Relaxed structures from a DFT study of Ti substituting for Ni at the (011) twin boundary in MnP-type NiSi

They can include metastable forms and reference structures, such as a clean host or a free molecule. Learned potentials proposed many of the starting structures, and made any amorphous part.

A periodic cell (Ni79Si80Ti), relaxed in r2SCAN with the first 24 atoms held:
160
Lattice="5.111 6.4961 0 -5.111 6.4961 0 0 0 28.746" pbc="T T T"
Ni 1.278 2.086 0
Ni -1.278 2.733 0
Ni -1.278 5.334 0
Ni 3.833 5.334 0
Ni -3.833 5.981 0
Ni 1.278 5.981 0
Ni 1.278 8.582 0
Ni -1.278 9.229 0
Si -0.401 0.762 0.951
Si 0.401 4.01 0.951
Si -0.401 7.258 0.951
Si 0.401 10.507 0.951
Si -2.846 5.54 1.96
Si 2.265 5.54 1.96
Si -2.265 8.788 1.96
Si 2.846 8.788 1.96
Si -0.291 2.292 26.787
Si 0.291 5.54 26.787
Si -0.291 8.788 26.787
Si 0.291 12.036 26.787
Si -2.956 4.011 27.796
Si 2.155 4.01 27.796
Si -2.155 7.258 27.796
Si 2.956 7.258 27.796
Ni -1.215 4.213 2.677
Ni -3.894 7.457 2.672
Ni 1.22 7.457 2.68
Ni -1.219 10.711 2.682
Ni 1.319 3.662 3.062
Ni -1.313 6.907 3.066
Ni 3.795 6.91 3.067
Ni 1.315 10.159 3.06
Si -0.342 2.343 3.83
Si 0.352 5.588 3.842
Si -0.352 8.842 3.828
Si 0.342 12.086 3.833
Si -2.179 3.98 4.773
Si 2.923 3.997 4.786
Si -2.922 7.23 4.77
Si 2.196 7.237 4.783
Ni 1.237 9.194 5.546
Ni 1.247 2.687 5.566
Ni -1.244 5.925 5.571
Ni 3.873 5.933 5.598
Ni -1.304 2.107 5.911
Ni -3.796 5.336 5.903
Ni 1.32 5.353 5.931
Ni -1.332 8.603 5.907
Si 0.397 0.805 6.663
Si -0.33 4.039 6.707
Si 0.353 7.312 6.651
Si -0.361 10.528 6.7
Si -2.216 5.647 7.632
Si 2.172 8.894 7.62
Si 2.922 5.643 7.683
Si -2.934 8.956 7.668
Ni -1.255 7.622 8.408
Ni 3.905 7.607 8.35
Ni 1.239 10.832 8.443
Ni 1.24 4.392 8.544
Ni -1.343 3.706 8.735
Ni -3.781 7.026 8.748
Ni 1.306 7.045 8.698
Ni -1.298 10.244 8.788
Si -0.492 5.693 9.408
Si -0.344 12.222 9.527
Si 0.364 2.449 9.601
Si 0.387 8.94 9.622
Si 3.018 7.487 10.43
Si -2.915 4.126 10.547
Si -2.215 7.396 10.511
Si 2.209 4.066 10.601
Ti 1.139 6.194 11.22
Ni -1.207 2.854 11.319
Ni -3.872 6.071 11.304
Ni -1.238 9.306 11.326
Ni -1.345 5.538 11.619
Ni 3.794 5.566 11.591
Ni 1.355 2.214 11.738
Ni 1.31 8.829 11.755
Si -0.296 0.936 12.444
Si 0.252 10.735 12.44
Si 0.303 4.171 12.48
Si -0.432 7.532 12.542
Si 2.218 5.601 13.446
Si -2.92 5.705 13.425
Si 2.966 8.95 13.421
Si -2.171 8.961 13.501
Ni 1.267 7.563 14.201
Ni 3.831 6.972 14.411
Ni -3.843 7.612 14.406
Ni 1.275 10.22 14.358
Ni 1.261 3.683 14.476
Ni -1.283 4.355 14.456
Ni -1.305 6.962 14.498
Ni -1.283 10.845 14.527
Si 0.41 12.185 15.334
Si -0.433 2.418 15.368
Si 0.415 5.713 15.354
Si -0.334 8.904 15.374
Si -2.868 4.164 16.348
Si 2.788 7.412 16.331
Si 2.256 4.201 16.405
Si -2.275 7.459 16.402
Ni 1.197 2.284 17.08
Ni -1.237 5.517 17.077
Ni 3.901 5.515 17.096
Ni 1.221 8.755 17.163
Ni -1.338 2.811 17.47
Ni -3.802 6.059 17.458
Ni 1.307 6.059 17.494
Ni -1.306 9.322 17.483
Si -0.352 0.888 18.234
Si 0.316 4.138 18.247
Si -0.36 7.378 18.25
Si 0.352 10.64 18.26
Si -2.198 5.743 19.181
Si 2.927 5.748 19.194
Si -2.93 8.997 19.183
Si 2.187 9.001 19.226
Ni -1.243 3.801 19.998
Ni -3.875 7.046 19.985
Ni 1.237 7.042 19.991
Ni -1.248 10.296 19.991
Ni 1.309 4.384 20.322
Ni -1.326 7.63 20.324
Ni 3.795 7.633 20.321
Ni 1.316 10.888 20.339
Si 0.362 2.436 21.093
Si -0.37 5.688 21.098
Si 0.355 8.933 21.1
Si -0.369 12.182 21.098
Si -2.195 4.058 22.073
Si 2.916 4.059 22.064
Si -2.922 7.304 22.064
Si 2.192 7.306 22.063
Ni -1.239 2.109 22.837
Ni -3.876 5.359 22.838
Ni 1.235 5.36 22.834
Ni -1.242 8.604 22.837
Ni 1.313 2.697 23.169
Ni -1.317 5.945 23.176
Ni 3.794 5.944 23.174
Ni 1.311 9.19 23.177
Si 0.369 0.748 23.967
Si -0.37 3.994 23.968
Si 0.368 7.242 23.969
Si -0.372 10.49 23.969
Si -2.903 5.593 24.915
Si 2.208 5.593 24.914
Si -2.212 8.841 24.914
Si 2.901 8.842 24.916
Ni 1.239 3.665 25.682
Ni -1.24 6.912 25.682
Ni 3.871 6.913 25.681
Ni 1.238 10.16 25.682
Ni -1.338 4.213 26.07
Ni -3.774 7.46 26.07
Ni 1.337 7.46 26.069
Ni -1.339 10.709 26.069

A periodic cell (Ni79Si80Ti), relaxed in r2SCAN with the first 24 atoms held:
160
Lattice="5.111 6.4961 0 -5.111 6.4961 0 0 0 28.746" pbc="T T T"
Ni 1.278 2.086 0
Ni -1.278 2.733 0
Ni -1.278 5.334 0
Ni 3.833 5.334 0
Ni -3.833 5.981 0
Ni 1.278 5.981 0
Ni 1.278 8.582 0
Ni -1.278 9.229 0
Si -0.401 0.762 0.951
Si 0.401 4.01 0.951
Si -0.401 7.258 0.951
Si 0.401 10.507 0.951
Si -2.846 5.54 1.96
Si 2.265 5.54 1.96
Si -2.265 8.788 1.96
Si 2.846 8.788 1.96
Si -0.291 2.292 26.787
Si 0.291 5.54 26.787
Si -0.291 8.788 26.787
Si 0.291 12.036 26.787
Si -2.956 4.011 27.796
Si 2.155 4.01 27.796
Si -2.155 7.258 27.796
Si 2.956 7.258 27.796
Ni -1.22 4.211 2.678
Ni -3.895 7.459 2.677
Ni 1.214 7.46 2.676
Ni -1.221 10.708 2.682
Ni 1.312 3.663 3.064
Ni -1.321 6.912 3.066
Ni 3.791 6.911 3.066
Ni 1.312 10.159 3.063
Si -0.351 2.343 3.831
Si 0.339 5.592 3.832
Si -0.352 8.839 3.835
Si 0.343 12.089 3.833
Si -2.195 3.991 4.779
Si 2.914 3.987 4.78
Si -2.931 7.238 4.78
Si 2.176 7.236 4.777
Ni 1.229 2.689 5.572
Ni -1.25 5.94 5.577
Ni 3.857 5.937 5.569
Ni 1.232 9.185 5.57
Ni -1.331 2.103 5.907
Ni -3.803 5.353 5.913
Ni 1.303 5.351 5.911
Ni -1.329 8.602 5.917
Si 0.346 0.801 6.676
Si -0.376 4.048 6.679
Si 0.352 7.301 6.684
Si -0.37 10.549 6.679
Si 2.894 5.668 7.644
Si 2.179 8.926 7.648
Si -2.198 5.671 7.654
Si -2.947 8.915 7.654
Ni 1.211 4.367 8.427
Ni -1.26 7.617 8.422
Ni 3.854 7.617 8.415
Ni 1.228 10.88 8.426
Ni -1.342 10.272 8.736
Ni -1.325 3.778 8.753
Ni -3.823 7.028 8.753
Ni 1.296 7.03 8.758
Si 0.355 8.99 9.524
Si -0.414 12.222 9.53
Si 0.339 2.474 9.574
Si -0.39 5.731 9.578
Si -2.894 4.117 10.498
Si 2.165 4.11 10.496
Si -2.247 7.363 10.502
Si 2.891 7.363 10.506
Ni -3.931 6.021 11.214
Ni -1.266 9.314 11.215
Ni -1.257 2.791 11.304
Ni 1.23 6.035 11.282
Ni 3.742 5.48 11.627
Ni 1.339 8.75 11.608
Ni 1.31 2.251 11.678
Ni -1.368 5.51 11.683
Si -0.307 7.47 12.305
Si -0.324 0.894 12.382
Si 0.253 4.171 12.44
Si 0.215 10.606 12.406
Si -3.11 5.519 13.281
Si 2.145 5.658 13.407
Si -2.114 8.913 13.394
Si 2.923 8.857 13.43
Ni -3.841 7.514 14.27
Ni 1.307 3.641 14.366
Ni -1.279 4.256 14.37
Ti -1.281 6.73 14.374
Ni 3.832 6.93 14.375
Ni 1.246 10.137 14.383
Ni -1.278 10.855 14.373
Ni 1.282 7.513 14.473
Si -0.371 2.363 15.316
Si 0.411 12.156 15.339
Si -0.444 8.912 15.352
Si 0.55 5.521 15.464
Si 2.338 4.113 16.341
Si -2.808 4.173 16.307
Si 2.877 7.392 16.365
Si -2.249 7.473 16.444
Ni 1.215 2.257 17.137
Ni -1.189 5.513 17.066
Ni 3.924 5.483 17.118
Ni 1.243 8.75 17.068
Ni -1.3 2.793 17.443
Ni -3.786 6.037 17.464
Ni 1.373 6.023 17.533
Ni -1.291 9.317 17.531
Si -0.336 0.869 18.241
Si 0.337 4.12 18.249
Si -0.309 7.365 18.246
Si 0.389 10.609 18.251
Si -2.166 5.734 19.17
Si 2.968 5.727 19.216
Si -2.912 8.991 19.222
Si 2.214 8.972 19.172
Ni -1.231 3.78 19.995
Ni -3.853 7.032 19.989
Ni 1.266 7.03 19.994
Ni -1.215 10.274 20.011
Ni 1.327 4.386 20.32
Ni -1.296 7.619 20.326
Ni 3.811 7.619 20.331
Ni 1.344 10.864 20.319
Si 0.376 2.432 21.099
Si -0.358 5.673 21.093
Si 0.39 8.917 21.093
Si -0.34 12.165 21.103
Si -2.18 4.049 22.068
Si 2.925 4.054 22.068
Si -2.908 7.302 22.064
Si 2.209 7.298 22.071
Ni -1.225 2.104 22.84
Ni -3.859 5.353 22.836
Ni 1.247 5.355 22.833
Ni -1.227 8.603 22.83
Ni 1.323 2.69 23.177
Ni -1.306 5.941 23.17
Ni 3.809 5.938 23.177
Ni 1.326 9.187 23.174
Si 0.379 0.742 23.97
Si -0.36 3.992 23.968
Si 0.375 7.239 23.966
Si -0.359 10.484 23.967
Si -2.895 5.592 24.916
Si 2.212 5.592 24.914
Si -2.204 8.84 24.912
Si 2.907 8.84 24.915
Ni 1.244 3.663 25.684
Ni -1.235 6.912 25.681
Ni 3.875 6.911 25.682
Ni 1.243 10.159 25.683
Ni -1.335 4.212 26.069
Ni -3.77 7.46 26.072
Ni 1.34 7.46 26.069
Ni -1.335 10.708 26.065

A periodic cell (Ni79Si80Ti), relaxed in r2SCAN with the first 24 atoms held:
160
Lattice="5.111 6.4961 0 -5.111 6.4961 0 0 0 28.746" pbc="T T T"
Ni 1.278 2.086 0
Ni -1.278 2.733 0
Ni -1.278 5.334 0
Ni 3.833 5.334 0
Ni -3.833 5.981 0
Ni 1.278 5.981 0
Ni 1.278 8.582 0
Ni -1.278 9.229 0
Si -0.401 0.762 0.951
Si 0.401 4.01 0.951
Si -0.401 7.258 0.951
Si 0.401 10.507 0.951
Si -2.846 5.54 1.96
Si 2.265 5.54 1.96
Si -2.265 8.788 1.96
Si 2.846 8.788 1.96
Si -0.291 2.292 26.787
Si 0.291 5.54 26.787
Si -0.291 8.788 26.787
Si 0.291 12.036 26.787
Si -2.956 4.011 27.796
Si 2.155 4.01 27.796
Si -2.155 7.258 27.796
Si 2.956 7.258 27.796
Ni -1.216 4.211 2.679
Ni -3.893 7.461 2.68
Ni 1.219 7.461 2.684
Ni -1.218 10.707 2.68
Ni 1.317 3.663 3.068
Ni -1.316 6.911 3.066
Ni 3.796 6.911 3.066
Ni 1.317 10.159 3.067
Si -0.345 2.343 3.835
Si 0.347 5.593 3.834
Si -0.347 8.84 3.835
Si 0.348 12.089 3.832
Si -2.181 3.989 4.78
Si 2.928 3.99 4.783
Si -2.921 7.239 4.781
Si 2.191 7.235 4.783
Ni 1.245 2.69 5.577
Ni -1.239 5.94 5.576
Ni 3.876 5.94 5.575
Ni 1.245 9.185 5.572
Ni -1.311 2.104 5.917
Ni -3.787 5.352 5.908
Ni 1.32 5.352 5.91
Ni -1.312 8.602 5.918
Si 0.371 0.802 6.691
Si -0.363 4.054 6.687
Si 0.366 7.299 6.689
Si -0.357 10.55 6.683
Si 2.203 8.929 7.646
Si -2.188 5.692 7.655
Si 2.926 5.682 7.65
Si -2.912 8.932 7.655
Ni 1.24 4.384 8.412
Ni -1.234 7.633 8.442
Ni 3.879 7.627 8.429
Ni 1.248 10.882 8.415
Ni -1.317 3.801 8.766
Ni -3.789 7.048 8.776
Ni 1.322 7.042 8.762
Ni -1.303 10.296 8.759
Si 0.399 9.001 9.536
Si 0.367 2.501 9.554
Si -0.359 5.74 9.558
Si -0.337 12.235 9.565
Si 2.188 4.121 10.492
Si -2.915 4.166 10.515
Si -2.205 7.377 10.526
Si 2.909 7.375 10.506
Ni -1.208 9.323 11.205
Ni -1.252 2.825 11.271
Ni 1.246 6.063 11.277
Ni -3.863 6.089 11.377
Ni 1.324 2.271 11.65
Ni 3.767 5.473 11.619
Ni 1.346 8.767 11.639
Ni -1.329 5.495 11.65
Si -0.386 0.936 12.331
Si 0.298 4.186 12.408
Si -0.276 7.429 12.376
Si 0.282 10.664 12.413
Si -2.066 9.084 13.277
Si 2.168 5.77 13.406
Si 2.966 8.992 13.407
Si -2.927 5.639 13.453
Ni -1.271 7.091 14.347
Ni 1.276 3.83 14.374
Ni -1.266 4.422 14.383
Ni 3.824 7.092 14.399
Ti -3.834 7.744 14.375
Ni 1.276 7.656 14.373
Ni 1.277 10.183 14.374
Ni -1.292 10.918 14.358
Si 0.385 5.771 15.34
Si -0.413 8.993 15.339
Si 0.368 12.134 15.294
Si -0.494 2.59 15.469
Si -2.837 4.171 16.333
Si 2.258 4.189 16.339
Si -2.17 7.436 16.416
Si 2.831 7.431 16.371
Ni 1.229 2.275 17.094
Ni -1.213 5.476 17.128
Ni 3.884 5.498 17.099
Ni 1.208 8.77 17.105
Ni -3.804 6.092 17.367
Ni -1.348 2.829 17.541
Ni 1.309 6.066 17.469
Ni -1.304 9.324 17.476
Si -0.351 0.884 18.221
Si -0.354 7.378 18.241
Si 0.359 10.665 18.231
Si 0.367 4.123 18.255
Si -2.219 5.741 19.182
Si 2.913 5.742 19.19
Si -2.923 8.999 19.191
Si 2.155 9.003 19.21
Ni -1.253 3.802 19.987
Ni 1.233 7.044 19.985
Ni -3.878 7.05 19.97
Ni -1.24 10.299 19.98
Ni 1.314 4.386 20.335
Ni -1.325 7.629 20.317
Ni 3.789 7.635 20.305
Ni 1.307 10.884 20.331
Si 0.356 2.438 21.091
Si -0.372 5.684 21.096
Si 0.352 8.931 21.1
Si -0.368 12.19 21.092
Si -2.199 4.056 22.063
Si 2.918 4.055 22.06
Si -2.927 7.299 22.055
Si 2.189 7.3 22.058
Ni -1.244 2.107 22.829
Ni -3.88 5.353 22.839
Ni 1.235 5.353 22.837
Ni -1.245 8.601 22.83
Ni 1.31 2.691 23.17
Ni -1.321 5.941 23.172
Ni 3.794 5.941 23.171
Ni 1.31 9.186 23.175
Si 0.365 0.744 23.966
Si -0.374 3.991 23.964
Si 0.364 7.236 23.964
Si -0.374 10.486 23.967
Si -2.904 5.592 24.915
Si 2.208 5.593 24.913
Si -2.211 8.84 24.911
Si 2.903 8.841 24.912
Ni 1.238 3.663 25.679
Ni -1.241 6.911 25.682
Ni 3.871 6.911 25.682
Ni 1.238 10.159 25.68
Ni -1.338 4.211 26.067
Ni -3.774 7.462 26.067
Ni 1.337 7.461 26.063
Ni -1.339 10.708 26.067

A periodic cell (Ni79Si80Ti), relaxed in r2SCAN with the first 24 atoms held:
160
Lattice="5.111 6.4961 0 -5.111 6.4961 0 0 0 28.746" pbc="T T T"
Ni 1.278 2.086 0
Ni -1.278 2.733 0
Ni -1.278 5.334 0
Ni 3.833 5.334 0
Ni -3.833 5.981 0
Ni 1.278 5.981 0
Ni 1.278 8.582 0
Ni -1.278 9.229 0
Si -0.401 0.762 0.951
Si 0.401 4.01 0.951
Si -0.401 7.258 0.951
Si 0.401 10.507 0.951
Si -2.846 5.54 1.96
Si 2.265 5.54 1.96
Si -2.265 8.788 1.96
Si 2.846 8.788 1.96
Si -0.291 2.292 26.787
Si 0.291 5.54 26.787
Si -0.291 8.788 26.787
Si 0.291 12.036 26.787
Si -2.956 4.011 27.796
Si 2.155 4.01 27.796
Si -2.155 7.258 27.796
Si 2.956 7.258 27.796
Ni -1.218 4.208 2.679
Ni -3.89 7.458 2.683
Ni 1.219 7.46 2.681
Ni -1.216 10.706 2.679
Ni 1.321 3.663 3.07
Ni -1.315 6.907 3.063
Ni 3.798 6.907 3.067
Ni 1.316 10.156 3.065
Si -0.339 2.34 3.83
Si 0.346 5.59 3.825
Si -0.343 8.834 3.831
Si 0.349 12.084 3.834
Si -2.186 3.972 4.778
Si 2.94 3.971 4.782
Si -2.918 7.222 4.783
Si 2.187 7.22 4.782
Ni 1.254 2.679 5.582
Ni -1.233 5.924 5.572
Ni 3.873 5.919 5.571
Ni 1.242 9.169 5.575
Ni -1.309 2.08 5.897
Ni -3.785 5.331 5.911
Ni 1.32 5.334 5.894
Ni -1.305 8.58 5.911
Si 0.374 0.78 6.674
Si -0.376 4.034 6.66
Si 0.371 7.279 6.7
Si -0.363 10.532 6.707
Si 2.925 5.661 7.648
Si 2.211 8.905 7.638
Si -2.173 5.662 7.658
Si -2.886 8.894 7.653
Ni 1.228 4.336 8.35
Ni -1.225 7.605 8.446
Ni 3.896 7.608 8.392
Ni 1.256 10.848 8.409
Ni -1.295 3.765 8.749
Ni -3.781 7.006 8.753
Ni 1.34 7.025 8.777
Ni -1.299 10.303 8.814
Si 0.382 8.97 9.537
Si 0.375 2.447 9.554
Si -0.332 5.704 9.577
Si -0.339 12.235 9.603
Si 2.115 4.042 10.408
Si -2.845 4.08 10.473
Si -2.21 7.321 10.521
Si 3.011 7.287 10.503
Ni -1.189 2.801 11.282
Ni -3.828 5.975 11.326
Ni 1.247 5.996 11.35
Ni -1.241 9.233 11.26
Ni 1.432 8.597 11.543
Ni 1.357 2.263 11.692
Ni -1.327 5.482 11.683
Ti 3.69 5.293 11.912
Si 0.538 10.472 12.318
Si -0.265 0.942 12.398
Si 0.282 4.158 12.449
Si -0.294 7.425 12.376
Si 2.909 9.019 13.408
Si -2.118 9.065 13.416
Si -2.954 5.755 13.454
Si 1.999 5.825 13.626
Ni 1.253 3.783 14.427
Ni -1.291 4.433 14.41
Ni 3.809 7.031 14.35
Ni -1.291 7.08 14.359
Ni -3.827 7.705 14.374
Ni 1.263 10.312 14.43
Ni 1.25 7.738 14.513
Ni -1.347 10.944 14.561
Si -0.429 2.483 15.326
Si 0.384 12.278 15.341
Si 0.319 5.777 15.401
Si -0.432 9.021 15.371
Si -2.279 7.461 16.344
Si 2.847 7.464 16.348
Si -2.869 4.223 16.379
Si 2.227 4.23 16.399
Ni 1.201 2.298 17.081
Ni -1.245 5.533 17.13
Ni 3.882 5.544 17.099
Ni 1.207 8.787 17.09
Ni -1.329 2.84 17.462
Ni -3.807 6.105 17.472
Ni 1.296 6.103 17.484
Ni -1.332 9.343 17.478
Si -0.361 0.917 18.24
Si 0.335 4.159 18.247
Si 0.341 10.66 18.243
Si -0.368 7.418 18.25
Si -2.207 5.767 19.209
Si 2.91 5.763 19.192
Si -2.941 9.01 19.185
Si 2.174 9.008 19.185
Ni -1.255 3.813 19.983
Ni -3.888 7.063 19.987
Ni 1.228 7.061 19.986
Ni -1.254 10.309 19.982
Ni 1.303 4.396 20.328
Ni 3.781 7.649 20.32
Ni -1.333 7.653 20.325
Ni 1.304 10.893 20.326
Si 0.351 2.45 21.097
Si -0.375 5.703 21.098
Si 0.353 8.945 21.096
Si -0.376 12.195 21.095
Si -2.201 4.064 22.062
Si 2.912 4.063 22.062
Si -2.928 7.311 22.063
Si 2.184 7.311 22.061
Ni -1.246 2.116 22.832
Ni -3.881 5.362 22.835
Ni 1.23 5.363 22.836
Ni -1.246 8.611 22.833
Ni 1.307 2.701 23.172
Ni -1.322 5.948 23.175
Ni 3.789 5.948 23.172
Ni 1.307 9.197 23.173
Si 0.362 0.751 23.966
Si -0.376 3.997 23.967
Si 0.363 7.247 23.967
Si -0.376 10.494 23.967
Si -2.906 5.595 24.914
Si 2.206 5.595 24.914
Si -2.212 8.843 24.913
Si 2.899 8.843 24.913
Ni 1.237 3.665 25.68
Ni -1.242 6.913 25.682
Ni 3.869 6.913 25.682
Ni 1.237 10.162 25.68
Ni -1.34 4.213 26.068
Ni -3.775 7.462 26.066
Ni 1.337 7.462 26.068
Ni -1.34 10.71 26.069

A slab (Ni79Si80Ti), relaxed in r2SCAN with the first 24 atoms held:
160
Lattice="5.111 6.4961 0 -5.111 6.4961 0 0 0 40.47" pbc="T T F"
Si -0.293 2.347 19.711
Si 0.298 5.595 19.711
Si -0.293 8.843 19.711
Si 0.298 12.091 19.711
Si -2.95 4.055 20.719
Si 2.161 4.055 20.719
Si -2.156 7.303 20.719
Si 2.955 7.303 20.719
Ni 1.278 2.13 21.662
Ni -1.276 2.772 21.68
Ni -1.273 5.379 21.662
Ni 3.838 5.378 21.662
Ni -3.829 6.02 21.68
Ni 1.282 6.02 21.68
Ni 1.278 8.627 21.662
Ni -1.276 9.268 21.68
Si -0.399 0.802 22.62
Si 0.404 4.05 22.62
Si -0.399 7.298 22.62
Si 0.404 10.546 22.62
Si -2.842 5.568 23.636
Si 2.269 5.568 23.636
Si -2.263 8.816 23.636
Si 2.848 8.816 23.636
Si -2.956 5.705 6.502
Si 2.155 5.705 6.502
Si -2.151 8.954 6.503
Si 2.96 8.954 6.503
Ni 1.283 3.758 7.286
Ni -1.279 7.006 7.285
Ni 3.832 7.006 7.285
Ni 1.283 10.255 7.286
Ni -1.343 4.395 7.514
Ni -3.764 7.643 7.513
Ni 1.348 7.643 7.513
Ni -1.343 10.892 7.514
Si -0.347 2.458 8.21
Si 0.352 5.706 8.211
Si -0.347 8.954 8.211
Si 0.352 12.202 8.211
Si -2.886 4.22 9.261
Si 2.225 4.221 9.261
Si -2.221 7.468 9.261
Si 2.89 7.469 9.261
Ni 1.233 2.287 10.026
Ni -1.228 5.535 10.027
Ni 3.883 5.535 10.027
Ni 1.233 8.783 10.027
Ni -1.305 2.862 10.344
Ni -3.801 6.11 10.345
Ni 1.31 6.11 10.344
Ni -1.305 9.358 10.344
Si -0.355 0.925 11.129
Si 0.36 4.173 11.129
Si -0.355 7.421 11.129
Si 0.36 10.669 11.129
Si -2.197 5.814 12.093
Si 2.914 5.814 12.093
Si -2.909 9.062 12.092
Si 2.202 9.062 12.092
Ni -1.236 3.87 12.881
Ni -3.87 7.118 12.881
Ni 1.241 7.119 12.881
Ni -1.236 10.367 12.882
Ni 1.318 4.455 13.208
Ni -1.314 7.703 13.209
Ni 3.797 7.703 13.208
Ni 1.319 10.951 13.208
Si 0.365 2.51 13.998
Si -0.36 5.758 13.998
Si 0.365 9.007 13.998
Si -0.36 12.255 13.998
Si -2.194 4.118 14.962
Si 2.917 4.118 14.962
Si -2.912 7.366 14.962
Si 2.199 7.366 14.962
Ni -1.236 2.173 15.737
Ni -3.87 5.421 15.738
Ni 1.241 5.421 15.737
Ni -1.236 8.669 15.737
Ni 1.317 2.753 16.085
Ni -1.312 6.001 16.085
Ni 3.799 6.001 16.085
Ni 1.317 9.249 16.085
Si 0.368 0.806 16.876
Si -0.364 4.054 16.876
Si 0.368 7.302 16.876
Si -0.364 10.55 16.876
Si -2.904 5.649 17.825
Si 2.207 5.649 17.825
Si -2.203 8.897 17.825
Si 2.909 8.897 17.825
Ni 1.242 3.717 18.601
Ni -1.237 6.965 18.601
Ni 3.874 6.965 18.601
Ni 1.243 10.213 18.601
Ni -1.333 4.271 18.977
Ni -3.772 7.519 18.978
Ni 1.339 7.519 18.978
Ni -1.334 10.767 18.977
Ni -1.214 4.237 24.354
Ni -3.889 7.487 24.357
Ni 1.22 7.486 24.355
Ni -1.215 10.734 24.355
Ni 1.32 3.694 24.749
Ni -1.315 6.941 24.745
Ni 3.8 6.94 24.742
Ni 1.32 10.187 24.742
Si -0.336 2.369 25.516
Si 0.339 5.62 25.513
Si -0.338 8.866 25.512
Si 0.348 12.114 25.513
Si -2.185 4.012 26.46
Si 2.932 4.007 26.468
Si -2.926 7.262 26.47
Si 2.189 7.252 26.461
Ni 1.242 2.71 27.282
Ni -1.246 5.96 27.271
Ni 3.88 5.958 27.256
Ni 1.25 9.203 27.26
Ni -1.312 2.117 27.588
Ni -3.788 5.372 27.595
Ni 1.317 5.366 27.58
Ni -1.31 8.616 27.59
Si 0.354 0.81 28.391
Si -0.381 4.074 28.364
Si 0.366 7.313 28.375
Si -0.343 10.563 28.367
Si 2.939 5.669 29.332
Si -2.904 8.89 29.345
Si 2.211 8.923 29.339
Si -2.217 5.675 29.36
Ni 1.254 4.35 30.038
Ni -1.24 7.61 30.124
Ni 3.871 7.594 30.133
Ni 1.234 10.85 30.152
Ni -1.329 3.785 30.438
Ni 1.349 7.035 30.424
Ni -1.298 10.285 30.424
Ni -3.816 7.009 30.465
Si 0.333 2.47 31.207
Si -0.323 5.71 31.17
Si 0.359 8.955 31.201
Si -0.353 12.184 31.403
Si 2.21 3.967 32.111
Si -2.886 3.959 32.306
Si -2.204 7.18 32.263
Si 2.979 7.255 32.278
Ni 1.234 5.949 32.861
Ni -1.207 9.145 32.883
Ni -1.12 2.733 32.985
Ni -3.88 5.873 33.059
Ni 1.352 2.089 33.173
Ni -1.228 5.271 33.164
Ni 1.304 8.486 33.169
Si -0.3 0.818 33.941
Ti 3.518 5.237 33.863
Si -0.387 7.214 33.938
Si 0.566 4.087 34.023
Si 0.459 10.363 34.029
